Relaxed structures: Zn0.3125Cd0.6875Se/Cd0.125Mg0.875S0.4375Se0.5625 on InP(001)

Each layer is strained to the substrate's lattice, and an alloy is one quasirandom cell.

A superlattice of the two layers (Cd19Mg20S11Se37Zn9), relaxed in r2SCAN:
96
Lattice="8.3226 0 0 0 8.3226 0 0 0 35.5013" pbc="T T T"
Zn 4.198 0.034 0.656
Zn 8.288 0.09 0.704
Cd 4.197 4.135 0.661
Zn 8.295 4.069 0.688
Se 2.094 0.016 1.969
Se 6.232 0.111 2.113
Se 1.982 4.152 2.065
Se 6.346 4.045 2.197
Cd 2.09 2.053 3.641
Zn 6.262 2.055 3.646
Cd 2.064 6.278 3.607
Cd 6.26 6.264 3.656
Se 4.276 2.08 5.118
Se 8.231 2.065 5.125
Se 4.136 6.236 5.238
Se 0.027 6.235 5.266
Cd 0.021 0.038 6.804
Cd 4.137 0.039 6.805
Cd 0.022 4.1 6.817
Cd 4.14 4.115 6.817
Se 6.249 0.001 8.37
Se 6.244 4.159 8.403
Se 2.067 0.111 8.47
Se 2.079 4.034 8.501
Zn 2.054 2.054 9.985
Cd 6.276 2.063 9.995
Cd 2.051 6.249 9.982
Cd 6.278 6.259 9.984
Se 4.056 1.968 11.419
Se 0.109 2.081 11.531
Se 4.174 6.353 11.552
Se 8.314 6.239 11.659
Zn 4.166 0.042 12.945
Cd 4.178 4.116 12.942
Zn 0.014 0.036 12.955
Zn 0 4.125 12.96
Se 2.092 0.01 14.291
Se 6.248 0.127 14.328
Se 6.352 4.048 14.44
Se 1.982 4.165 14.38
Cd 2.075 2.062 15.944
Zn 6.266 2.052 15.889
Cd 2.079 6.275 15.936
Cd 6.252 6.286 15.875
Se 4.292 2.07 17.387
Se 8.203 2.104 17.41
Se 8.312 6.218 17.531
Se 4.178 6.26 17.529
Mg 4.206 4.122 18.931
Mg 4.129 0.049 18.972
Mg 8.284 4.129 18.984
Cd 0.011 0.037 19.054
S 2.159 0.093 20.439
Se 2.099 4.061 20.402
Se 6.152 0.024 20.537
Se 6.227 4.139 20.514
Cd 2.139 6.286 21.854
Mg 2.093 2.012 21.964
Mg 6.235 2.075 22.04
Mg 6.177 6.246 21.965
S 0.021 2.042 23.338
S 4.143 2.049 23.349
S 4.194 6.273 23.392
Se 8.299 6.28 23.393
Mg 4.155 4.152 24.63
Mg 0.009 4.08 24.71
Mg 4.162 0.012 24.756
Mg 0.003 0.085 24.84
S 2.11 0.029 26.146
S 6.215 0.031 26.148
Se 2.113 4.14 26.144
Se 6.212 4.135 26.144
Mg 2.102 6.307 27.517
Mg 6.217 6.311 27.527
Mg 2.166 2.024 27.59
Mg 6.152 2.016 27.602
Se 0.003 2.124 28.962
S 4.152 2.053 29.04
Se 0.006 6.209 28.975
Se 4.15 6.276 29.054
Mg 4.159 4.091 30.436
Cd 0.048 0.011 30.541
Mg 4.095 0.077 30.514
Mg 8.315 4.16 30.511
Se 6.18 0.027 32.001
S 2.139 0.079 31.992
Se 2.097 4.084 31.97
Se 6.214 4.138 31.987
Cd 2.121 6.296 33.441
Mg 6.18 6.253 33.435
Mg 2.068 2.009 33.5
Mg 6.254 2.071 33.517
S 4.164 1.962 34.798
S 8.319 2.072 34.876
Se 8.252 6.247 34.942
S 4.23 6.364 34.887
